Relaxed structures from a DFT study of these cases:
- an O vacancy with 2 Al in place of 2 Hf beside it near the interface of amorphous HfO2 on amorphous In2O3
- an O vacancy near the interface of amorphous HfO2 on amorphous In2O3

They can include metastable forms and reference structures, such as a clean host or a free molecule. Learned potentials proposed many of the starting structures, and made any amorphous part.

A periodic cell (Al2Hf38In52O157, charge +4), relaxed in r2SCAN:
249
Lattice="11 0 0 0 11 0 0 0 26.2338" pbc="T T T"
O 10.882 9.487 0.019
Hf 7.718 8.148 0.206
Hf 5.665 5.423 0.329
O 9.527 7.139 0.251
O 5.855 9.463 0.263
O 0.018 4.557 0.427
In 1.878 5.638 0.455
O 3.955 6.39 0.521
In 9.818 0.232 0.595
O 1.091 0.795 0.576
O 7.736 0.901 0.724
O 2.735 3.65 0.993
O 2.766 9.576 1.176
In 5.765 0.321 1.401
In 0.783 2.86 1.378
In 4.378 8.247 1.364
O 3.808 1.237 1.597
O 6.55 7.153 1.642
O 8.676 9.351 1.666
O 9.928 1.961 1.882
In 10.718 8.322 1.884
In 7.951 2.849 2.038
O 5.621 4.558 2.114
O 1.463 7.1 2.059
In 2.165 0.126 2.473
O 6.141 1.978 2.668
In 4.229 3.025 2.705
O 1.018 4.781 2.925
O 8.26 4.673 3.101
O 0.246 10.155 3.08
O 1.407 1.953 3.274
In 7.53 9.146 3.35
O 5.669 10.142 3.26
O 4.295 7.459 3.359
In 6.494 5.922 3.453
In 10.148 5.351 3.611
O 10.021 7.464 3.725
In 2.439 6.402 3.783
In 10.329 1.377 3.896
O 8.3 1.953 4.094
O 3.529 4.468 4.167
O 7.16 7.549 4.525
O 2.732 10.53 4.518
In 6.393 0.911 4.589
O 4.395 1.956 4.663
O 10.478 3.401 4.731
In 1.616 3.579 4.662
In 4.29 9.011 4.816
In 0.837 9.55 5.04
O 7.935 10.377 4.987
O 2.283 8.005 5.254
O 6.448 4.968 5.412
In 8.316 3.579 5.462
O 1.327 5.554 5.573
In 8.972 7.519 5.647
O 10.763 0.441 5.692
O 9.273 5.487 5.677
In 4.851 3.658 5.824
In 3.275 0.822 6.148
O 6.761 2.341 6.242
O 5.177 10.652 6.207
O 1.919 2.556 6.449
O 10.42 8.847 6.492
O 4.654 7.872 6.61
In 9.044 10.51 6.689
In 10.803 4.934 6.998
In 2.675 6.694 6.974
In 6.059 6.309 7.105
O 4.211 5.153 7.219
O 7.613 7.899 7.2
O 9.704 3.093 7.405
In 0.388 1.583 7.488
O 4.282 2.267 7.482
O 1.967 10.865 7.621
In 5.775 9.303 7.825
In 6.088 1.336 7.926
O 1.581 5.001 8.154
O 7.504 10.722 8.24
O 10.248 0.074 8.367
In 2.968 3.549 8.45
O 10.083 6.396 8.362
O 7.323 5.17 8.578
O 1.737 7.634 8.574
In 0.481 9.25 8.561
In 8.267 7.182 9.107
O 5.956 7.654 9.098
O 4.8 10.925 9.097
O 1.51 2.138 9.338
In 8.733 3.491 9.289
In 2.699 0.35 9.62
O 6.746 2.387 9.601
In 0.728 6.046 9.737
O 9.639 8.832 9.701
O 10.462 4.351 9.994
In 8.895 10.873 9.967
O 4.093 4.102 10.079
In 6.085 4.42 10.118
O 1.426 9.933 10.435
O 9.416 1.831 10.626
In 5.517 0.74 10.947
In 0.376 2.808 11.085
In 5.532 7.858 11.114
O 7.873 7.339 11.22
O 7.859 4.286 11.297
O 3.565 1.262 11.351
O 3.48 7.331 11.368
O 1.642 4.632 11.502
O 0.487 7.089 11.504
O 6.007 9.775 11.565
In 3.614 5.289 11.734
O 5.696 5.845 11.681
In 9.694 8.224 11.815
In 1.965 8.607 11.944
O 8.93 10.244 11.993
O 6.815 1.201 12.405
In 8.318 2.61 12.408
In 7.667 5.843 12.73
O 0.88 1.463 12.759
O 10.259 3.68 12.864
In 0.31 5.478 13.028
In 2.98 2.329 13.059
O 4.355 3.928 13.191
O 0.184 9.019 13.284
In 7.137 10.281 13.276
O 9.528 6.749 13.437
In 10.339 10.903 13.423
O 3.135 9.12 13.6
O 9.235 1.565 14.018
O 5.775 8.62 13.981
O 1.645 3.758 14.068
O 7.202 3.436 14.177
O 6.538 5.978 14.482
O 3.662 1.087 14.597
Hf 0.096 2.614 14.588
O 8.788 9.382 14.626
In 2.189 10.551 14.747
Hf 5.428 4.253 14.861
O 0.888 6.323 14.883
Al 4.196 8.505 14.924
O 6.904 0.369 15.138
O 0.449 0.565 15.199
Hf 10.445 7.96 15.153
O 6.102 8.494 15.452
Hf 7.946 2.19 15.627
O 9.659 3.606 15.653
O 1.149 8.922 15.704
O 3.44 4.254 15.787
Al 2.338 5.716 15.8
O 3.356 7.226 15.909
O 3.796 9.822 16.124
Hf 4.91 0.702 16.225
O 5.826 2.641 16.237
O 9.093 6.459 16.163
Hf 7.083 6.798 16.347
Hf 8.109 10.083 16.494
O 9.19 0.812 16.614
O 0.927 2.561 16.557
O 5.683 5.335 16.694
O 9.863 8.999 16.915
Hf 9.354 4.741 17.275
Hf 2.297 8.61 17.32
Hf 0.133 0.912 17.429
O 1.79 5.215 17.406
O 8.007 3.223 17.477
O 7.268 8.439 17.467
O 6.29 10.899 17.486
O 3.592 1.236 17.59
Hf 2.535 3.268 17.642
O 1.371 10.386 17.942
Hf 6.254 4.018 18.056
O 0.776 7.525 18.092
O 7.62 5.661 18.208
O 4.373 3.52 18.502
O 10.618 4.523 18.745
O 8.538 10.232 18.785
O 1.481 1.762 18.918
O 10.047 1.628 19.025
Hf 10.165 8.679 18.954
O 3.21 9.101 19.111
Hf 6.546 9.729 19.088
Hf 2.921 0.215 19.379
Hf 1.234 5.898 19.362
O 5.823 7.921 19.442
O 2.115 3.961 19.612
O 3.168 6.324 19.606
O 8.994 7.355 19.799
O 4.95 10.778 19.894
Hf 0.204 3.005 20.131
O 6.118 4.52 20.077
Hf 7.13 6.474 20.212
O 10.54 10.063 20.349
Hf 8.931 0.609 20.412
Hf 4.082 3.731 20.507
Hf 4.028 7.754 20.521
O 7.199 1.851 20.56
O 0.435 7.577 20.566
O 3.665 1.763 20.743
O 7.195 10.289 21.021
O 0.275 4.999 21.157
O 8.445 5.192 21.231
O 1.976 10.792 21.191
O 9.568 2.533 21.33
Hf 5.629 0.831 21.519
O 5.463 6.687 21.502
Hf 7.464 3.538 21.812
Hf 9.881 6.602 21.839
Hf 0.866 9.191 21.797
O 1.093 2.543 21.964
O 3.184 4.743 21.977
O 7.811 7.612 21.985
O 2.762 8.136 22.038
O 5.371 2.901 22.124
O 9.267 0.194 22.374
O 10.01 8.585 22.651
O 4.26 10.986 22.724
Hf 2.47 1.119 22.814
Hf 8.036 9.605 22.882
Hf 1.307 4.493 22.995
O 6.471 4.826 23.171
O 0.679 6.534 23.154
Hf 10.219 1.835 23.271
Hf 6.462 6.843 23.368
O 6.781 0.359 23.511
O 8.197 2.821 23.506
Hf 4.452 4.415 23.597
O 6.152 8.875 23.604
O 0.79 0.615 23.732
O 3.01 2.841 23.818
O 9.259 6.304 23.878
O 4.543 6.459 23.93
O 1.17 9.072 23.859
O 10.757 3.705 24.001
Hf 2.634 7.343 23.992
O 2.486 5.25 24.503
Hf 5.028 10.338 24.514
Hf 10.476 7.904 24.683
O 8.582 9.039 24.8
O 3.118 0.429 24.869
O 3.55 8.915 24.942
O 9.365 1.179 25.018
Hf 7.428 1.808 25.089
In 9.415 4.792 25.351
O 6.894 6.579 25.394
O 5.009 3.872 25.478
O 5.492 1.125 25.592
O 1.292 7.372 25.609
Hf 1.817 10.068 25.612
In 3.578 2.234 25.869
O 7.816 3.665 26.205

A periodic cell (Al2Hf38In52O157), relaxed in r2SCAN:
249
Lattice="11 0 0 0 11 0 0 0 26.2338" pbc="T T T"
O 10.899 9.492 0.02
Hf 7.726 8.146 0.205
Hf 5.592 5.481 0.321
O 9.529 7.153 0.257
O 5.852 9.473 0.256
O 0.008 4.566 0.403
O 3.904 6.453 0.529
In 9.855 0.245 0.605
O 1.086 0.825 0.572
In 1.818 5.699 0.557
O 7.75 0.875 0.725
O 2.731 3.681 0.993
O 2.815 9.656 1.133
In 5.747 0.346 1.385
In 0.778 2.915 1.435
In 4.358 8.285 1.431
O 3.789 1.266 1.593
O 6.513 7.188 1.646
O 8.674 9.335 1.671
O 9.924 1.978 1.886
In 10.718 8.321 1.909
In 7.947 2.858 2.036
O 5.582 4.609 2.103
O 1.497 7.228 2.082
In 2.139 0.14 2.464
O 6.109 2.021 2.63
In 4.192 3.063 2.698
O 1.014 4.738 2.913
O 8.256 4.699 3.071
O 0.211 10.177 3.089
O 5.647 10.152 3.216
O 1.385 1.939 3.305
In 7.51 9.157 3.346
O 4.26 7.482 3.406
In 6.497 5.928 3.459
In 10.161 5.331 3.643
In 2.358 6.419 3.792
O 10.007 7.451 3.752
In 10.296 1.385 3.911
O 8.258 1.949 4.069
O 3.494 4.492 4.183
O 7.149 7.562 4.524
O 2.689 10.53 4.511
In 6.348 0.921 4.553
O 4.35 1.973 4.641
O 10.421 3.385 4.75
In 1.563 3.59 4.686
In 4.242 9.015 4.871
O 7.905 10.4 4.961
In 0.797 9.566 5.064
O 2.239 8.015 5.291
O 6.413 4.992 5.419
In 8.311 3.553 5.483
O 1.248 5.564 5.587
O 10.715 0.445 5.71
O 9.236 5.47 5.697
In 8.943 7.5 5.68
In 4.806 3.689 5.808
In 3.211 0.842 6.137
O 6.704 2.361 6.196
O 5.114 10.657 6.165
O 1.84 2.548 6.474
O 10.364 8.861 6.493
O 4.611 7.884 6.665
In 8.995 10.523 6.692
In 2.602 6.702 7.012
In 10.738 4.926 7.074
O 4.165 5.163 7.236
In 6.013 6.305 7.155
O 7.567 7.865 7.223
O 4.233 2.301 7.447
O 9.631 3.063 7.416
In 0.326 1.551 7.549
O 1.893 10.87 7.602
In 6.021 1.318 7.84
In 5.733 9.288 7.902
O 7.415 10.726 8.114
O 1.56 5.017 8.172
O 10.13 0.062 8.428
O 10.052 6.454 8.356
In 2.93 3.551 8.48
O 7.286 5.128 8.587
O 1.675 7.66 8.599
In 0.366 9.238 8.623
O 4.711 10.921 8.994
In 8.233 7.153 9.144
O 5.924 7.617 9.164
In 8.695 3.424 9.337
O 1.502 2.121 9.37
In 2.67 0.312 9.606
O 6.654 2.357 9.56
In 0.661 6.042 9.765
O 9.556 8.829 9.762
O 10.457 4.284 9.933
O 4.055 4.059 10.135
In 6.046 4.447 10.143
In 8.647 10.769 10.062
O 1.378 9.944 10.448
O 9.323 1.77 10.656
In 5.614 0.795 10.81
O 6.654 9.967 10.874
In 0.368 2.862 11.124
In 5.618 7.992 11.231
O 3.656 1.141 11.306
O 7.806 4.226 11.315
O 7.877 7.284 11.251
O 3.499 7.412 11.284
O 1.623 4.732 11.521
O 0.433 7.127 11.514
In 3.595 5.383 11.73
O 5.674 5.868 11.678
In 9.649 8.241 11.89
In 1.944 8.606 11.946
O 8.957 10.265 12.152
In 8.295 2.555 12.446
O 6.674 1.22 12.502
O 1.146 1.785 12.817
In 7.617 5.809 12.767
O 10.233 3.699 12.874
In 3.178 2.286 12.974
In 0.261 5.529 13.08
O 4.303 3.994 13.235
O 5.65 8.709 13.241
In 7.039 10.246 13.21
O 0.153 8.996 13.345
O 9.465 6.737 13.469
O 3.13 9.12 13.562
In 10.151 10.759 13.785
O 9.298 1.611 14.047
O 7.201 3.415 14.205
O 1.527 4.192 14.384
O 6.514 5.936 14.523
O 3.741 1.096 14.586
Hf 0.197 2.714 14.57
Al 4.453 8.454 14.741
O 8.746 9.326 14.708
In 2.25 10.539 14.717
Hf 5.414 4.228 14.94
O 0.789 6.462 14.944
O 6.933 0.35 15.161
O 0.527 0.602 15.156
Hf 10.455 7.937 15.229
Al 2.25 5.504 15.612
Hf 7.992 2.201 15.652
O 9.696 3.626 15.674
O 3.335 7.114 15.708
O 5.957 8.364 15.733
O 1.171 8.968 15.697
O 3.545 4.108 15.909
O 3.831 9.785 16.03
Hf 4.957 0.625 16.206
O 9.088 6.527 16.231
O 5.895 2.596 16.296
Hf 6.982 6.877 16.395
Hf 8.102 10.066 16.543
O 9.22 0.787 16.592
O 0.983 2.498 16.579
O 5.715 5.303 16.764
O 9.988 9.186 16.944
Hf 2.392 8.479 17.142
Hf 9.363 4.784 17.269
O 1.779 5.168 17.329
Hf 0.186 0.833 17.417
O 8.062 3.217 17.5
O 6.286 10.787 17.516
O 3.66 1.174 17.593
Hf 2.621 3.252 17.574
O 7.608 8.396 17.664
O 1.488 10.359 17.889
O 0.776 7.506 18.033
Hf 6.3 3.978 18.089
O 7.645 5.618 18.296
O 4.433 3.431 18.546
O 10.625 4.505 18.741
O 8.546 10.307 18.829
O 1.512 1.678 18.945
Hf 10.146 8.64 18.913
O 10.085 1.593 19.013
O 3.24 9.005 19.017
Hf 6.6 9.653 19.115
Hf 2.933 0.127 19.307
Hf 1.253 5.866 19.276
O 5.838 7.833 19.378
O 2.142 3.926 19.572
O 3.192 6.264 19.581
O 9.049 7.291 19.873
O 4.954 10.665 19.925
Hf 0.251 2.968 20.088
O 6.129 4.48 20.131
Hf 7.154 6.431 20.219
O 10.573 10.008 20.311
Hf 8.964 0.604 20.407
Hf 4.09 3.666 20.508
O 0.481 7.533 20.53
Hf 4.032 7.724 20.462
O 7.213 1.814 20.564
O 3.699 1.7 20.75
O 7.204 10.25 21.048
O 0.308 4.969 21.138
O 2.012 10.73 21.184
O 9.603 2.507 21.318
O 8.46 5.154 21.271
Hf 5.632 0.776 21.504
O 5.476 6.699 21.508
Hf 7.461 3.506 21.816
Hf 9.919 6.566 21.809
Hf 0.894 9.134 21.76
O 1.126 2.508 21.943
O 3.207 4.716 21.969
O 7.822 7.595 22.001
O 2.791 8.087 22.02
O 5.384 2.851 22.148
O 9.306 0.157 22.369
O 10.031 8.552 22.634
O 4.287 10.953 22.736
Hf 2.496 1.083 22.787
Hf 8.06 9.576 22.881
Hf 1.328 4.476 22.971
O 0.698 6.515 23.131
O 6.473 4.801 23.177
Hf 10.248 1.809 23.254
Hf 6.47 6.823 23.363
O 6.811 0.324 23.531
O 8.219 2.791 23.501
Hf 4.454 4.392 23.6
O 6.175 8.849 23.635
O 0.821 0.602 23.736
O 3.023 2.815 23.809
O 1.181 9.052 23.837
O 9.278 6.287 23.884
O 10.774 3.679 23.97
O 4.561 6.435 23.964
Hf 2.638 7.314 23.989
O 2.493 5.232 24.483
Hf 5.045 10.317 24.534
Hf 10.486 7.887 24.677
O 8.603 9.028 24.801
O 3.138 0.426 24.864
O 3.55 8.91 24.911
O 9.394 1.149 25.007
Hf 7.455 1.771 25.086
In 9.426 4.75 25.318
O 6.9 6.565 25.407
O 4.991 3.889 25.499
O 5.498 1.138 25.584
O 1.29 7.361 25.59
Hf 1.823 10.07 25.587
In 3.553 2.24 25.871
O 7.855 3.609 26.184

A periodic cell (Al2Hf38In52O157, charge +2), relaxed in r2SCAN:
249
Lattice="11 0 0 0 11 0 0 0 26.2338" pbc="T T T"
O 10.883 9.497 0.016
Hf 7.718 8.14 0.223
Hf 5.626 5.458 0.326
O 9.523 7.147 0.253
O 5.834 9.456 0.27
O 10.996 4.57 0.421
O 3.919 6.413 0.51
In 9.834 0.245 0.603
O 1.082 0.831 0.559
In 1.819 5.688 0.568
O 7.74 0.881 0.722
O 2.738 3.676 0.985
O 2.794 9.677 1.117
In 5.752 0.33 1.398
In 0.785 2.903 1.406
In 4.299 8.267 1.365
O 3.806 1.268 1.594
O 6.554 7.136 1.632
O 8.681 9.345 1.673
O 9.931 1.978 1.877
In 10.745 8.334 1.897
In 7.955 2.849 2.035
O 5.615 4.585 2.104
O 1.536 7.254 2.067
In 2.156 0.153 2.457
O 6.132 2.005 2.641
In 4.221 3.057 2.699
O 1.052 4.764 2.897
O 8.276 4.667 3.112
O 0.235 10.19 3.088
O 1.407 1.953 3.288
O 5.686 10.167 3.26
In 6.517 5.927 3.447
O 4.287 7.485 3.351
In 7.543 9.164 3.361
In 10.188 5.337 3.61
O 10.035 7.457 3.729
In 2.396 6.429 3.77
In 10.335 1.392 3.899
O 8.297 1.928 4.07
O 3.538 4.494 4.178
O 7.176 7.556 4.519
O 2.745 10.544 4.498
In 6.399 0.928 4.564
O 4.403 1.973 4.652
O 10.463 3.399 4.748
In 1.605 3.605 4.657
In 4.288 9.021 4.81
In 0.853 9.579 5.043
O 7.935 10.376 5.01
O 2.286 8.026 5.272
In 8.341 3.575 5.435
O 6.447 4.986 5.408
O 1.303 5.579 5.572
In 8.993 7.523 5.649
O 10.774 0.462 5.701
O 9.267 5.492 5.681
In 4.845 3.682 5.812
In 3.282 0.847 6.126
O 6.769 2.364 6.214
O 5.195 10.676 6.186
O 1.931 2.576 6.448
O 10.432 8.871 6.486
O 4.669 7.881 6.591
In 9.064 10.533 6.695
In 10.784 4.956 7.026
In 2.659 6.701 6.979
In 6.064 6.314 7.1
O 4.213 5.165 7.234
O 7.62 7.908 7.195
O 9.704 3.09 7.42
In 0.4 1.607 7.494
O 4.296 2.285 7.477
O 1.986 10.877 7.587
In 5.81 9.301 7.788
In 6.104 1.331 7.87
O 1.583 5.018 8.159
O 7.532 10.74 8.243
O 10.105 6.491 8.322
O 10.278 0.08 8.375
In 2.969 3.562 8.445
O 7.317 5.162 8.584
O 1.775 7.655 8.604
In 0.46 9.22 8.557
O 4.83 10.895 9.031
In 8.284 7.175 9.1
O 5.949 7.647 9.071
O 1.533 2.145 9.346
In 8.743 3.497 9.302
In 2.721 0.336 9.569
O 6.742 2.368 9.577
In 0.7 6.063 9.739
O 9.619 8.864 9.724
O 10.457 4.366 9.99
In 8.944 10.901 9.992
O 4.074 4.075 10.116
In 6.067 4.41 10.112
O 1.414 9.965 10.414
O 9.437 1.85 10.653
In 5.613 0.724 10.84
In 0.408 2.896 11.096
In 5.514 7.853 11.075
O 7.838 7.332 11.204
O 3.662 1.193 11.265
O 7.821 4.278 11.306
O 3.465 7.361 11.37
O 1.622 4.724 11.533
O 0.431 7.136 11.501
O 5.978 9.767 11.554
In 3.588 5.317 11.746
O 5.664 5.844 11.676
In 9.635 8.255 11.832
In 1.923 8.628 11.916
O 8.877 10.272 12.035
O 6.779 1.231 12.406
In 8.325 2.621 12.426
In 7.608 5.843 12.74
O 1.122 1.776 12.811
O 10.231 3.719 12.888
In 3.159 2.247 12.963
In 0.252 5.545 13.058
O 4.289 3.949 13.24
O 0.137 9.044 13.3
In 7.038 10.299 13.277
O 9.442 6.781 13.439
O 3.099 9.129 13.564
In 10.136 10.805 13.681
O 9.267 1.617 14.029
O 5.735 8.607 14.02
O 7.18 3.422 14.213
O 1.498 4.212 14.389
O 6.476 5.96 14.504
O 3.718 1.051 14.576
Hf 0.182 2.723 14.56
O 8.724 9.401 14.639
In 2.189 10.56 14.733
Hf 5.382 4.221 14.939
O 0.774 6.495 14.922
Al 4.122 8.434 14.878
O 6.899 0.365 15.149
O 0.472 0.612 15.145
Hf 10.424 7.953 15.182
O 6.122 8.491 15.473
Hf 7.97 2.197 15.645
Al 2.191 5.491 15.634
O 9.675 3.587 15.69
O 1.115 9 15.722
O 3.278 7.117 15.788
O 3.518 4.133 15.92
O 3.783 9.755 16.097
Hf 4.915 0.66 16.233
O 9.052 6.446 16.171
O 5.853 2.594 16.285
Hf 7.057 6.777 16.362
Hf 8.066 10.066 16.527
O 9.2 0.768 16.597
O 0.978 2.51 16.565
O 5.706 5.299 16.747
O 9.825 8.987 16.932
Hf 9.355 4.736 17.29
O 1.706 5.154 17.336
Hf 2.275 8.526 17.262
Hf 0.15 0.888 17.427
O 8.029 3.2 17.506
O 7.248 8.414 17.492
O 6.276 10.865 17.508
O 3.58 1.163 17.582
Hf 2.589 3.267 17.597
O 1.339 10.332 17.97
Hf 6.274 3.974 18.097
O 0.735 7.484 18.056
O 7.63 5.633 18.25
O 4.415 3.408 18.549
O 10.595 4.485 18.768
O 8.517 10.218 18.795
O 1.481 1.704 18.947
O 10.046 1.596 19.012
Hf 10.166 8.663 18.955
O 3.201 9.054 19.06
Hf 6.53 9.694 19.114
Hf 1.223 5.853 19.311
Hf 2.896 0.16 19.366
O 5.811 7.885 19.447
O 3.152 6.312 19.543
O 2.13 3.94 19.585
O 8.984 7.349 19.809
O 4.932 10.728 19.915
Hf 0.221 2.966 20.119
O 6.114 4.498 20.11
Hf 7.124 6.452 20.23
Hf 8.933 0.587 20.412
O 10.527 10.042 20.36
Hf 4.078 3.666 20.522
O 0.433 7.552 20.538
Hf 4.003 7.72 20.498
O 7.193 1.826 20.557
O 3.649 1.711 20.777
O 7.19 10.263 21.031
O 0.289 4.974 21.143
O 8.451 5.166 21.236
O 1.973 10.743 21.198
O 9.577 2.498 21.319
Hf 5.628 0.793 21.535
O 5.441 6.679 21.509
Hf 7.456 3.516 21.813
Hf 9.89 6.573 21.832
Hf 0.865 9.148 21.794
O 1.099 2.513 21.959
O 3.19 4.729 21.959
O 7.801 7.588 21.991
O 2.754 8.095 22.031
O 5.372 2.861 22.136
O 9.264 0.172 22.379
O 10.002 8.558 22.644
O 4.258 10.945 22.727
Hf 2.482 1.097 22.805
Hf 8.037 9.582 22.889
Hf 1.312 4.48 22.985
O 0.674 6.518 23.131
O 6.46 4.813 23.158
Hf 10.226 1.813 23.266
Hf 6.448 6.83 23.372
O 6.775 0.342 23.506
O 8.2 2.8 23.499
Hf 4.437 4.41 23.602
O 6.15 8.862 23.613
O 0.802 0.598 23.745
O 3.009 2.831 23.805
O 9.26 6.285 23.877
O 1.158 9.052 23.853
O 10.755 3.685 23.979
O 4.541 6.45 23.955
Hf 2.615 7.319 24.007
O 2.485 5.235 24.482
Hf 5.024 10.32 24.531
Hf 10.467 7.888 24.69
O 8.576 9.027 24.8
O 3.131 0.445 24.854
O 3.53 8.916 24.926
O 9.368 1.159 25.009
Hf 7.433 1.793 25.093
In 9.42 4.766 25.334
O 6.893 6.572 25.391
O 5.01 3.877 25.48
O 5.495 1.122 25.588
O 1.266 7.34 25.596
Hf 1.798 10.107 25.58
In 3.569 2.247 25.871
O 7.837 3.629 26.191

A periodic cell (Al2Hf38In52O157, charge -2), relaxed in r2SCAN:
249
Lattice="11 0 0 0 11 0 0 0 26.2338" pbc="T T T"
O 9.526 7.129 0.226
Hf 7.72 8.13 0.203
O 5.85 9.462 0.217
Hf 5.581 5.487 0.316
O 0.018 4.554 0.361
In 1.82 5.69 0.55
O 3.897 6.462 0.5
In 9.857 0.234 0.632
O 1.068 0.821 0.554
O 7.748 0.843 0.713
O 2.724 3.673 0.973
O 2.804 9.658 1.098
In 5.744 0.332 1.379
In 0.761 2.913 1.426
In 4.35 8.289 1.442
O 3.783 1.259 1.579
O 6.479 7.176 1.601
O 8.666 9.307 1.653
O 9.893 1.99 1.896
In 10.722 8.309 1.894
In 7.926 2.903 2.037
O 5.59 4.596 2.083
O 1.511 7.22 2.051
In 2.125 0.135 2.454
O 6.113 2.007 2.612
In 4.201 3.055 2.688
O 0.989 4.723 2.883
O 8.276 4.813 2.872
O 0.191 10.176 3.023
O 5.619 10.136 3.185
O 1.351 1.935 3.287
In 6.505 5.936 3.443
O 4.268 7.471 3.403
In 7.51 9.203 3.354
In 10.137 5.339 3.61
In 2.36 6.424 3.774
O 10.073 7.473 3.769
In 10.254 1.447 3.942
O 8.226 2.086 4.097
O 3.501 4.489 4.149
O 7.178 7.574 4.49
O 2.652 10.548 4.504
In 6.328 0.957 4.577
O 4.347 1.972 4.641
In 1.59 3.58 4.65
O 10.444 3.424 4.824
In 4.214 9.025 4.865
O 7.907 10.496 4.921
In 0.744 9.555 5.006
O 2.22 8.033 5.258
O 6.413 4.982 5.402
O 1.29 5.57 5.546
In 8.274 3.566 5.611
O 9.197 5.481 5.624
O 10.692 0.463 5.708
In 8.949 7.511 5.695
In 4.792 3.686 5.816
In 3.196 0.836 6.159
O 5.072 10.64 6.177
O 6.677 2.349 6.266
O 1.836 2.565 6.465
O 10.347 8.897 6.496
O 4.573 7.883 6.676
In 8.957 10.538 6.699
In 10.764 4.902 6.928
In 2.603 6.729 6.983
In 5.991 6.315 7.147
O 4.14 5.168 7.21
O 7.524 7.899 7.195
In 0.309 1.581 7.545
O 4.209 2.302 7.476
O 9.631 3.115 7.479
O 1.874 10.915 7.676
In 5.671 9.32 7.917
In 6.006 1.365 7.961
O 1.508 5.045 8.158
O 9.937 6.382 8.224
O 7.386 10.732 8.15
O 10.094 0.107 8.441
In 2.905 3.592 8.472
O 1.63 7.711 8.545
O 7.282 5.147 8.603
In 0.421 9.37 8.594
In 8.194 7.204 9.115
O 4.685 10.956 9.101
O 5.932 7.661 9.187
O 1.458 2.173 9.384
In 8.762 3.559 9.401
In 0.519 6.186 9.602
In 2.662 0.402 9.699
O 6.619 2.373 9.69
O 9.626 8.797 9.738
In 8.619 10.778 10.05
O 4.05 4.203 10.072
O 10.488 4.43 10.159
In 6.058 4.459 10.168
O 1.385 9.973 10.502
O 9.343 1.819 10.676
In 5.546 0.834 10.955
O 6.637 9.996 10.959
In 0.337 2.808 11.149
O 7.921 7.322 11.25
O 3.536 7.425 11.287
In 5.648 8.028 11.264
O 3.585 1.31 11.419
O 7.829 4.26 11.358
O 0.575 6.984 11.522
In 3.618 5.412 11.728
O 5.712 5.902 11.704
In 9.744 8.203 11.84
O 1.842 4.284 11.877
In 1.993 8.601 11.958
O 9.034 10.244 12.095
In 8.292 2.571 12.475
O 6.737 1.187 12.568
In 7.653 5.86 12.769
O 0.935 1.553 12.872
O 10.237 3.649 12.952
In 2.947 2.542 13.05
In 0.304 5.43 13.064
In 7.157 10.211 13.237
O 4.339 4.1 13.299
O 5.712 8.691 13.315
O 0.201 8.996 13.287
O 9.538 6.742 13.45
In 10.425 10.931 13.451
O 3.181 9.153 13.57
O 9.256 1.55 14.081
O 7.193 3.424 14.226
O 1.534 4.024 14.492
O 3.661 1.22 14.618
O 6.622 5.96 14.57
Hf 0.118 2.646 14.681
O 8.772 9.3 14.703
In 2.28 10.578 14.72
Al 4.498 8.474 14.769
O 0.846 6.421 14.866
Hf 5.447 4.27 14.953
O 6.91 0.351 15.182
O 0.496 0.542 15.225
Hf 10.489 7.967 15.166
Al 2.269 5.49 15.626
O 1.213 8.925 15.647
Hf 7.958 2.189 15.667
O 9.657 3.628 15.694
O 3.361 7.112 15.73
O 5.967 8.361 15.838
O 3.567 4.127 15.951
O 3.856 9.809 16.017
Hf 4.942 0.653 16.18
O 5.885 2.611 16.313
O 9.183 6.553 16.263
Hf 7.038 6.885 16.419
Hf 8.131 10.085 16.504
O 9.176 0.829 16.634
O 0.913 2.445 16.676
O 5.723 5.343 16.78
O 10.083 9.358 16.937
Hf 2.394 8.463 17.136
Hf 9.367 4.786 17.291
O 1.743 5.149 17.32
Hf 0.146 0.72 17.436
O 8.046 3.227 17.52
O 6.264 10.757 17.498
O 3.669 1.187 17.604
Hf 2.611 3.22 17.557
O 7.778 8.396 17.682
O 1.581 10.341 17.831
O 0.758 7.507 18.021
Hf 6.285 3.99 18.084
O 7.658 5.627 18.291
O 4.422 3.433 18.543
O 10.613 4.489 18.761
Hf 10.064 8.613 18.845
O 8.523 10.338 18.83
O 1.494 1.594 18.995
O 10.072 1.575 19.024
O 3.255 8.973 19.013
Hf 6.602 9.649 19.091
Hf 2.941 0.102 19.299
Hf 1.245 5.845 19.267
O 5.862 7.807 19.324
O 2.13 3.888 19.547
O 3.189 6.233 19.563
O 9.044 7.251 19.885
O 4.961 10.641 19.926
Hf 0.254 2.927 20.081
O 6.129 4.466 20.126
Hf 7.155 6.414 20.223
O 10.579 9.955 20.234
Hf 8.953 0.599 20.408
Hf 4.039 7.694 20.436
Hf 4.086 3.636 20.501
O 0.482 7.474 20.521
O 7.21 1.795 20.562
O 3.702 1.675 20.748
O 7.201 10.228 21.04
O 0.317 4.931 21.138
O 2.007 10.698 21.181
O 9.601 2.489 21.323
O 8.463 5.124 21.261
Hf 5.635 0.75 21.51
O 5.481 6.697 21.487
Hf 0.887 9.093 21.714
Hf 7.462 3.483 21.813
Hf 9.925 6.529 21.796
O 1.124 2.474 21.941
O 3.205 4.696 21.95
O 7.817 7.573 21.995
O 2.791 8.054 21.986
O 5.384 2.83 22.142
O 9.329 0.12 22.354
O 10.03 8.525 22.602
O 4.28 10.931 22.726
Hf 2.492 1.054 22.782
Hf 8.057 9.553 22.865
Hf 1.327 4.446 22.965
O 0.698 6.488 23.119
O 6.469 4.79 23.152
Hf 10.244 1.786 23.261
Hf 6.47 6.811 23.362
O 6.808 0.302 23.509
O 8.213 2.754 23.488
Hf 4.45 4.377 23.59
O 6.162 8.833 23.607
O 0.825 0.591 23.757
O 3.017 2.8 23.791
O 1.176 9.036 23.798
O 9.277 6.267 23.861
O 4.558 6.424 23.937
O 10.763 3.661 23.954
Hf 2.631 7.3 23.967
O 2.501 5.217 24.462
Hf 5.043 10.297 24.532
Hf 10.483 7.874 24.656
O 8.587 8.994 24.774
O 3.142 0.418 24.852
O 3.537 8.903 24.874
O 9.396 1.119 25.005
Hf 7.458 1.75 25.093
In 9.416 4.756 25.32
O 6.909 6.537 25.385
O 4.987 3.886 25.483
O 5.498 1.127 25.568
O 1.286 7.346 25.563
Hf 1.806 10.067 25.559
In 3.551 2.231 25.864
O 7.855 3.579 26.149
O 10.886 9.478 26.215
